Relaxed crystal structures

Ni2NbSi (I4/mmm), relaxed in r2SCAN:
{"group": "I4/mmm", "cell": {"a": 3.488, "c": 17.153}, "sites": [["Ni", "4c", 0, 0.5, 0], ["Ni", "4e", 0, 0, 0.2198], ["Nb", "4e", 0, 0, 0.3648], ["Si", "4e", 0, 0, 0.0868]]}

Ni2NbSi (Pnma), relaxed in r2SCAN:
{"group": "Pnma", "cell": {"a": 6.779, "b": 6.236, "c": 4.81}, "sites": [["Nb", "4c", 0.0464, 0.25, 0.1365], ["Ni", "8d", 0.1816, 0.0499, 0.6036], ["Si", "4c", 0.3959, 0.25, 0.8547]]}

Ni2NbSi (P63/mmc), relaxed in r2SCAN:
{"group": "P6_3/mmc", "cell": {"a": 3.891, "c": 7.8}, "sites": [["Nb", "2c", "1/3", "2/3", 0.25], ["Si", "2a", 0, 0, 0], ["Ni", "4f", "1/3", "2/3", 0.5861]]}

Ni2NbSi (P63/mmc), relaxed in r2SCAN:
{"group": "P6_3/mmc", "cell": {"a": 4.86, "c": 14.666}, "sites": [["Nb", "2c", "1/3", "2/3", 0.25], ["Nb", "4f", "1/3", "2/3", 0.0416], ["Si", "2a", 0, 0, 0], ["Si", "2b", 0, 0, 0.25], ["Si", "2d", "1/3", "2/3", 0.75], ["Ni", "12k", 0.8316, 0.6632, 0.1261]]}

Ni2NbSi (Cmcm), relaxed in r2SCAN:
{"group": "Cmcm", "cell": {"a": 3.609, "b": 8.982, "c": 6.262}, "sites": [["Ni", "8f", 0, 0.1359, 0.052], ["Nb", "4c", 0, 0.4336, 0.25], ["Si", "4c", 0, 0.7177, 0.25]]}

Ni2NbSn (Cmcm), no spin, relaxed in r2SCAN:
{"group": "Cmcm", "cell": {"a": 3.252, "b": 11.484, "c": 6.541}, "sites": [["Ni", "8f", 0, 0.1029, 0.0515], ["Nb", "4c", 0, 0.4711, 0.25], ["Sn", "4c", 0, 0.743, 0.25]]}

Ni2NbSi (P-3m1), relaxed in r2SCAN:
{"group": "P-3m1", "cell": {"a": 8.026, "c": 17.841}, "sites": [["Si", "1a", 0, 0, 0], ["Si", "3e", 0.5, 0, 0], ["Ni", "2d", "1/3", "2/3", 0.0017], ["Ni", "6i", 0.8426, 0.1574, 0.041], ["Nb", "6i", 0.1797, 0.8203, 0.1039], ["Ni", "6i", 0.5588, 0.4412, 0.1203], ["Ni", "2c", 0, 0, 0.1328], ["Si", "6i", 0.8359, 0.1641, 0.1803], ["Ni", "2d", "1/3", "2/3", 0.1515], ["Nb", "6i", 0.4644, 0.5356, 0.2542], ["Ni", "6i", 0.1092, 0.8908, 0.2518], ["Nb", "2d", "2/3", "1/3", 0.2516], ["Si", "6i", 0.8387, 0.1613, 0.325], ["Ni", "2c", 0, 0, 0.3713], ["Ni", "6i", 0.5591, 0.4409, 0.3811], ["Nb", "6i", 0.1978, 0.8022, 0.3939], ["Ni", "6i", 0.8455, 0.1545, 0.4591], ["Ni", "2d", "1/3", "2/3", 0.5015], ["Si", "1b", 0, 0, 0.5], ["Si", "3f", 0.5, 0, 0.5]]}

Ni2NbSi (Pmn21), relaxed in r2SCAN:
{"group": "Pmn2_1", "cell": {"a": 3.655, "b": 38.775, "c": 7.107}, "sites": [["Nb", "2a", 0, 0.2796, 0.1777], ["Nb", "2a", 0, 0.1169, 0.1782], ["Nb", "2a", 0, 0.9568, 0.1783], ["Nb", "2a", 0, 0.7967, 0.18], ["Nb", "2a", 0, 0.1968, 0.3283], ["Nb", "2a", 0, 0.0368, 0.3289], ["Nb", "2a", 0, 0.8768, 0.329], ["Nb", "2a", 0, 0.7148, 0.3503], ["Ni", "2a", 0, 0.2544, 0.5743], ["Ni", "2a", 0, 0.0959, 0.5704], ["Ni", "2a", 0, 0.9358, 0.5705], ["Ni", "2a", 0, 0.7751, 0.5714], ["Ni", "2a", 0, 0.1758, 0.9371], ["Ni", "2a", 0, 0.0158, 0.9369], ["Ni", "2a", 0, 0.8558, 0.9376], ["Ni", "2a", 0, 0.6995, 0.9376], ["Si", "2a", 0, 0.3118, 0.6262], ["Si", "2a", 0, 0.1553, 0.6221], ["Si", "2a", 0, 0.9951, 0.6217], ["Si", "2a", 0, 0.8349, 0.6212], ["Si", "2a", 0, 0.2354, 0.8878], ["Si", "2a", 0, 0.0751, 0.8857], ["Si", "2a", 0, 0.915, 0.8858], ["Si", "2a", 0, 0.7558, 0.8804], ["Ni", "2a", 0, 0.3461, 0.382], ["Ni", "2a", 0, 0.341, 0.9037], ["Nb", "2a", 0, 0.657, 0.6427], ["Ni", "2a", 0, 0.6523, 0.1579], ["Nb", "2a", 0, 0.3923, 0.6505], ["Ni", "2a", 0, 0.3907, 0.138], ["Ni", "2a", 0, 0.6081, 0.8897], ["Ni", "2a", 0, 0.6072, 0.4026], ["Ni", "2a", 0, 0.4363, 0.3828], ["Ni", "2a", 0, 0.4375, 0.905], ["Si", "2a", 0, 0.5662, 0.6473], ["Ni", "2a", 0, 0.5604, 0.1451], ["Si", "2a", 0, 0.4767, 0.6415], ["Ni", "2a", 0, 0.4845, 0.1465], ["Ni", "2a", 0, 0.5216, 0.4214], ["Ni", "2a", 0, 0.5214, 0.8703]]}

Ni2NbSi (Pmn21), relaxed in r2SCAN:
{"group": "Pmn2_1", "cell": {"a": 3.648, "b": 31.237, "c": 7.119}, "sites": [["Ni", "2a", 0, 0.3358, 0.1514], ["Nb", "2a", 0, 0.1446, 0.1338], ["Nb", "2a", 0, 0.9462, 0.1325], ["Nb", "2a", 0, 0.7456, 0.1309], ["Nb", "2a", 0, 0.2425, 0.2807], ["Nb", "2a", 0, 0.0456, 0.2839], ["Nb", "2a", 0, 0.8469, 0.2839], ["Ni", "2a", 0, 0.6506, 0.3923], ["Ni", "2a", 0, 0.3103, 0.5227], ["Ni", "2a", 0, 0.1198, 0.5244], ["Ni", "2a", 0, 0.9203, 0.5246], ["Ni", "2a", 0, 0.7255, 0.5169], ["Ni", "2a", 0, 0.2199, 0.8944], ["Ni", "2a", 0, 0.0196, 0.8915], ["Ni", "2a", 0, 0.8211, 0.8951], ["Ni", "2a", 0, 0.6376, 0.9834], ["Si", "2a", 0, 0.3708, 0.6917], ["Si", "2a", 0, 0.1938, 0.5818], ["Si", "2a", 0, 0.9939, 0.5765], ["Si", "2a", 0, 0.7967, 0.5755], ["Si", "2a", 0, 0.2972, 0.8556], ["Si", "2a", 0, 0.0933, 0.8398], ["Si", "2a", 0, 0.8947, 0.8408], ["Si", "2a", 0, 0.6963, 0.8122], ["Ni", "2a", 0, 0.415, 0.4414], ["Ni", "2a", 0, 0.4098, 0.9566], ["Nb", "2a", 0, 0.5941, 0.6899], ["Ni", "2a", 0, 0.5828, 0.2095], ["Nb", "2a", 0, 0.472, 0.7024], ["Ni", "2a", 0, 0.469, 0.195], ["Ni", "2a", 0, 0.5302, 0.9435], ["Ni", "2a", 0, 0.529, 0.456]]}

Ni2NbSi (Pmn21), no spin, relaxed in r2SCAN:
{"group": "Pmn2_1", "cell": {"a": 3.617, "b": 19.381, "c": 7.207}, "sites": [["Nb", "2a", 0, 0.2387, 0.1776], ["Nb", "2a", 0, 0.913, 0.178], ["Nb", "2a", 0, 0.0727, 0.3326], ["Nb", "2a", 0, 0.7492, 0.3519], ["Ni", "2a", 0, 0.1886, 0.5748], ["Ni", "2a", 0, 0.8704, 0.5726], ["Ni", "2a", 0, 0.0322, 0.9391], ["Ni", "2a", 0, 0.7195, 0.9417], ["Si", "2a", 0, 0.3029, 0.628], ["Si", "2a", 0, 0.9899, 0.6249], ["Si", "2a", 0, 0.1507, 0.8876], ["Si", "2a", 0, 0.8318, 0.8796], ["Ni", "2a", 0, 0.3717, 0.3888], ["Ni", "2a", 0, 0.3627, 0.8992], ["Nb", "2a", 0, 0.6372, 0.6436], ["Ni", "2a", 0, 0.6211, 0.1557], ["Si", "2a", 0, 0.4578, 0.6521], ["Ni", "2a", 0, 0.4584, 0.1391], ["Ni", "2a", 0, 0.5423, 0.8856], ["Ni", "2a", 0, 0.5406, 0.4045]]}

Ni2NbSi (Pm), relaxed in r2SCAN:
{"group": "Pm", "cell": {"a": 38.978, "b": 3.63, "c": 7.119, "beta": 89.96}, "sites": [["Nb", "1a", 0.2796, 0, 0.178], ["Nb", "1a", 0.1172, 0, 0.1787], ["Nb", "1a", 0.9575, 0, 0.1794], ["Nb", "1a", 0.7979, 0, 0.1819], ["Nb", "1a", 0.1968, 0, 0.3311], ["Nb", "1a", 0.0373, 0, 0.332], ["Nb", "1a", 0.8777, 0, 0.3327], ["Nb", "1a", 0.7162, 0, 0.353], ["Ni", "1a", 0.2543, 0, 0.5761], ["Ni", "1a", 0.0964, 0, 0.5722], ["Ni", "1a", 0.9367, 0, 0.5727], ["Ni", "1a", 0.7764, 0, 0.5743], ["Ni", "1a", 0.176, 0, 0.9386], ["Ni", "1a", 0.0165, 0, 0.9389], ["Ni", "1a", 0.8569, 0, 0.9399], ["Ni", "1a", 0.7007, 0, 0.9382], ["Si", "1a", 0.3114, 0, 0.6275], ["Si", "1a", 0.1554, 0, 0.6246], ["Si", "1a", 0.9957, 0, 0.6245], ["Si", "1a", 0.8359, 0, 0.6247], ["Si", "1a", 0.2354, 0, 0.8891], ["Si", "1a", 0.0755, 0, 0.8869], ["Si", "1a", 0.9159, 0, 0.8875], ["Si", "1a", 0.757, 0, 0.8826], ["Ni", "1a", 0.3459, 0, 0.3852], ["Ni", "1a", 0.3404, 0, 0.9056], ["Nb", "1a", 0.6582, 0, 0.6457], ["Ni", "1a", 0.6543, 0, 0.1621], ["Nb", "1a", 0.3916, 0, 0.6528], ["Ni", "1a", 0.3901, 0, 0.1398], ["Ni", "1a", 0.6089, 0, 0.8947], ["Ni", "1a", 0.6081, 0, 0.4063], ["Ni", "1a", 0.4364, 0, 0.3917], ["Ni", "1a", 0.4374, 0, 0.904], ["Si", "1a", 0.5659, 0, 0.6494], ["Si", "1a", 0.5604, 0, 0.1449], ["Si", "1a", 0.478, 0, 0.6456], ["Si", "1a", 0.4791, 0, 0.1489], ["Ni", "1a", 0.5217, 0, 0.4038], ["Ni", "1a", 0.5216, 0, 0.8913], ["Nb", "1b", 0.7218, 0.5, 0.6796], ["Nb", "1b", 0.8841, 0.5, 0.6796], ["Nb", "1b", 0.0438, 0.5, 0.6791], ["Nb", "1b", 0.2034, 0.5, 0.6808], ["Nb", "1b", 0.8044, 0.5, 0.8323], ["Nb", "1b", 0.964, 0.5, 0.8323], ["Nb", "1b", 0.1236, 0.5, 0.8321], ["Nb", "1b", 0.2851, 0.5, 0.8532], ["Ni", "1b", 0.7471, 0.5, 0.0774], ["Ni", "1b", 0.9049, 0.5, 0.0729], ["Ni", "1b", 0.0646, 0.5, 0.0724], ["Ni", "1b", 0.2249, 0.5, 0.0734], ["Ni", "1b", 0.8252, 0.5, 0.4401], ["Ni", "1b", 0.9848, 0.5, 0.4391], ["Ni", "1b", 0.1443, 0.5, 0.4394], ["Ni", "1b", 0.3001, 0.5, 0.4396], ["Si", "1b", 0.69, 0.5, 0.1276], ["Si", "1b", 0.8459, 0.5, 0.1254], ["Si", "1b", 0.0056, 0.5, 0.1245], ["Si", "1b", 0.1654, 0.5, 0.1237], ["Si", "1b", 0.7659, 0.5, 0.3901], ["Si", "1b", 0.9258, 0.5, 0.3873], ["Si", "1b", 0.0854, 0.5, 0.3868], ["Si", "1b", 0.2442, 0.5, 0.381], ["Ni", "1b", 0.6553, 0.5, 0.8838], ["Ni", "1b", 0.6612, 0.5, 0.4082], ["Nb", "1b", 0.3432, 0.5, 0.1466], ["Ni", "1b", 0.3472, 0.5, 0.6607], ["Nb", "1b", 0.6112, 0.5, 0.1557], ["Ni", "1b", 0.6099, 0.5, 0.6432], ["Ni", "1b", 0.3922, 0.5, 0.3942], ["Ni", "1b", 0.3927, 0.5, 0.9023], ["Ni", "1b", 0.5651, 0.5, 0.8901], ["Ni", "1b", 0.5643, 0.5, 0.4061], ["Ni", "1b", 0.4356, 0.5, 0.1487], ["Ni", "1b", 0.439, 0.5, 0.6481], ["Ni", "1b", 0.5232, 0.5, 0.1474], ["Ni", "1b", 0.5194, 0.5, 0.649], ["Ni", "1b", 0.4792, 0.5, 0.9103], ["Ni", "1b", 0.4793, 0.5, 0.3864]]}

Ni2NbSi (R-3m), relaxed in r2SCAN:
{"group": "R-3m", "cell": {"a": 4.86, "c": 22.004}, "sites": [["Nb", "3a", 0, 0, 0], ["Nb", "6c", 0, 0, 0.1386], ["Si", "3b", 0, 0, 0.5], ["Si", "6c", 0, 0, 0.334], ["Ni", "18h", 0.5021, 0.4979, 0.0827]]}

Ni2NbSi (Pmn21), relaxed in r2SCAN:
{"group": "Pmn2_1", "cell": {"a": 3.661, "b": 30.854, "c": 7.15}, "sites": [["Nb", "2a", 0, 0.3296, 0.1757], ["Nb", "2a", 0, 0.1257, 0.181], ["Ni", "2a", 0, 0.9507, 0.2066], ["Nb", "2a", 0, 0.7659, 0.178], ["Nb", "2a", 0, 0.2258, 0.3287], ["Ni", "2a", 0, 0.0362, 0.3013], ["Nb", "2a", 0, 0.8638, 0.3271], ["Nb", "2a", 0, 0.6632, 0.3483], ["Ni", "2a", 0, 0.298, 0.5726], ["Ni", "2a", 0, 0.0987, 0.5654], ["Ni", "2a", 0, 0.9368, 0.5699], ["Ni", "2a", 0, 0.7392, 0.5697], ["Ni", "2a", 0, 0.2005, 0.9389], ["Ni", "2a", 0, 0.0074, 0.9518], ["Ni", "2a", 0, 0.8414, 0.9383], ["Ni", "2a", 0, 0.6438, 0.9339], ["Si", "2a", 0, 0.37, 0.624], ["Si", "2a", 0, 0.1736, 0.6183], ["Si", "2a", 0, 0.0087, 0.6276], ["Si", "2a", 0, 0.8141, 0.6245], ["Si", "2a", 0, 0.2746, 0.8853], ["Si", "2a", 0, 0.0778, 0.8797], ["Si", "2a", 0, 0.9191, 0.8895], ["Si", "2a", 0, 0.7146, 0.8786], ["Ni", "2a", 0, 0.4131, 0.3787], ["Ni", "2a", 0, 0.407, 0.9025], ["Nb", "2a", 0, 0.5912, 0.6407], ["Ni", "2a", 0, 0.5853, 0.1568], ["Nb", "2a", 0, 0.4706, 0.6494], ["Ni", "2a", 0, 0.4695, 0.1368], ["Ni", "2a", 0, 0.5301, 0.8908], ["Ni", "2a", 0, 0.5284, 0.3982]]}

Ni2NbSi (Cm), relaxed in r2SCAN:
{"group": "Im", "cell": {"a": 77.482, "b": 3.651, "c": 7.148, "beta": 89.91}, "sites": [["Ni", "2a", 0.0484, 0, 0.19], ["Ni", "2a", 0.9781, 0, 0.2067], ["Nb", "2a", 0.9048, 0, 0.1864], ["Ni", "2a", 0.0123, 0, 0.313], ["Nb", "2a", 0.9439, 0, 0.3354], ["Nb", "2a", 0.8638, 0, 0.3577], ["Ni", "2a", 0.0359, 0, 0.5807], ["Ni", "2a", 0.9733, 0, 0.5751], ["Ni", "2a", 0.8941, 0, 0.5783], ["Ni", "2a", 0.0011, 0, 0.9615], ["Ni", "2a", 0.935, 0, 0.9459], ["Ni", "2a", 0.8562, 0, 0.9438], ["Si", "2a", 0.0021, 0, 0.64], ["Si", "2a", 0.924, 0, 0.6327], ["Si", "2a", 0.0296, 0, 0.9172], ["Si", "2a", 0.9658, 0, 0.8947], ["Si", "2a", 0.8844, 0, 0.8873], ["Nb", "2a", 0.8351, 0, 0.6512], ["Ni", "2a", 0.8327, 0, 0.1646], ["Ni", "2a", 0.8105, 0, 0.9002], ["Ni", "2a", 0.8104, 0, 0.409], ["Si", "2a", 0.0657, 0, 0.6374], ["Ni", "2a", 0.0764, 0, 0.9631], ["Nb", "2a", 0.0859, 0, 0.3437], ["Si", "2a", 0.1053, 0, 0.898], ["Ni", "2a", 0.1156, 0, 0.5817], ["Nb", "2a", 0.1256, 0, 0.1885], ["Si", "2a", 0.1451, 0, 0.6339], ["Ni", "2a", 0.1553, 0, 0.9492], ["Nb", "2a", 0.1657, 0, 0.3402], ["Si", "2a", 0.1851, 0, 0.8976], ["Ni", "2a", 0.1945, 0, 0.5847], ["Nb", "2a", 0.2071, 0, 0.1872], ["Si", "2a", 0.2232, 0, 0.6357], ["Ni", "2a", 0.2404, 0, 0.3905], ["Ni", "2a", 0.238, 0, 0.9137], ["Nb", "2a", 0.2634, 0, 0.6591], ["Ni", "2a", 0.263, 0, 0.1497], ["Ni", "2a", 0.2869, 0, 0.4043], ["Ni", "2a", 0.2869, 0, 0.9063], ["Nb", "2a", 0.3667, 0, 0.1847], ["Nb", "2a", 0.4481, 0, 0.1857], ["Nb", "2a", 0.4081, 0, 0.3374], ["Ni", "2a", 0.4834, 0, 0.3103], ["Ni", "2a", 0.3793, 0, 0.5814], ["Ni", "2a", 0.4583, 0, 0.5711], ["Ni", "2a", 0.4182, 0, 0.9472], ["Ni", "2a", 0.4955, 0, 0.965], ["Si", "2a", 0.3506, 0, 0.6338], ["Si", "2a", 0.4288, 0, 0.6275], ["Si", "2a", 0.495, 0, 0.6386], ["Si", "2a", 0.3886, 0, 0.894], ["Si", "2a", 0.4675, 0, 0.8842], ["Ni", "2a", 0.3334, 0, 0.3889], ["Ni", "2a", 0.3358, 0, 0.9121], ["Nb", "2a", 0.3104, 0, 0.6583], ["Ni", "2a", 0.3108, 0, 0.1489], ["Ni", "2a", 0.5173, 0, 0.2375], ["Ni", "2a", 0.5239, 0, 0.5943], ["Si", "2a", 0.5301, 0, 0.9], ["Nb", "2a", 0.5514, 0, 0.3395], ["Ni", "2a", 0.5592, 0, 0.9541], ["Si", "2a", 0.5682, 0, 0.6475], ["Nb", "2a", 0.5895, 0, 0.1901], ["Ni", "2a", 0.5988, 0, 0.581], ["Si", "2a", 0.6099, 0, 0.8958], ["Nb", "2a", 0.6291, 0, 0.3405], ["Ni", "2a", 0.6394, 0, 0.9484], ["Si", "2a", 0.6499, 0, 0.6333], ["Nb", "2a", 0.6691, 0, 0.1901], ["Ni", "2a", 0.6798, 0, 0.5815], ["Si", "2a", 0.6895, 0, 0.89], ["Nb", "2a", 0.71, 0, 0.3599], ["Ni", "2a", 0.7176, 0, 0.946], ["Nb", "2a", 0.7387, 0, 0.6527], ["Ni", "2a", 0.7411, 0, 0.1663], ["Ni", "2a", 0.7633, 0, 0.9011], ["Ni", "2a", 0.7634, 0, 0.4097], ["Nb", "2a", 0.7869, 0, 0.6557], ["Ni", "2a", 0.7869, 0, 0.1536]]}

Ni2NbSi (P21), relaxed in r2SCAN:
{"group": "P2_1", "cell": {"a": 4.747, "b": 7.601, "c": 8.231, "beta": 90.12}, "sites": [["Ni", "2a", -0.0007, 0, 0.4944], ["Ni", "2a", -0.0019, 0.937, 0.166], ["Ni", "2a", 0.2433, 0.2497, 0.0847], ["Ni", "2a", 0.2478, 0.7516, 0.9168], ["Ni", "2a", 0.2638, 0.7489, 0.4217], ["Ni", "2a", 0.4891, 0.2499, 0.8302], ["Nb", "2a", 0.0061, 0.573, 0.1611], ["Nb", "2a", 0.4914, 0.0559, 0.3269], ["Nb", "2a", 0.4915, 0.4365, 0.336], ["Si", "2a", 0.0112, 0.7477, 0.6773], ["Si", "2a", 0.2454, 0.2486, 0.5901], ["Si", "2a", 0.4996, 0.9959, 1.0014]]}

Nb4Ni5Si3 (P21/m), relaxed in r2SCAN:
{"group": "P2_1/m", "cell": {"a": 4.82, "b": 7.738, "c": 8.322, "beta": 90.15}, "sites": [["Nb", "4f", 0.0045, 0.0659, 0.665], ["Nb", "4f", 0.4949, 0.5644, 0.8361], ["Ni", "2a", 0, 0, 0], ["Ni", "2e", 0.2506, 0.25, 0.4126], ["Ni", "2e", 0.2581, 0.25, 0.9199], ["Ni", "2e", 0.5075, 0.25, 0.6692], ["Ni", "2e", 0.7547, 0.25, 0.4129], ["Si", "2d", 0.5, 0, 0.5], ["Si", "2e", 0.01, 0.25, 0.1745], ["Si", "2e", 0.7454, 0.25, 0.9085]]}
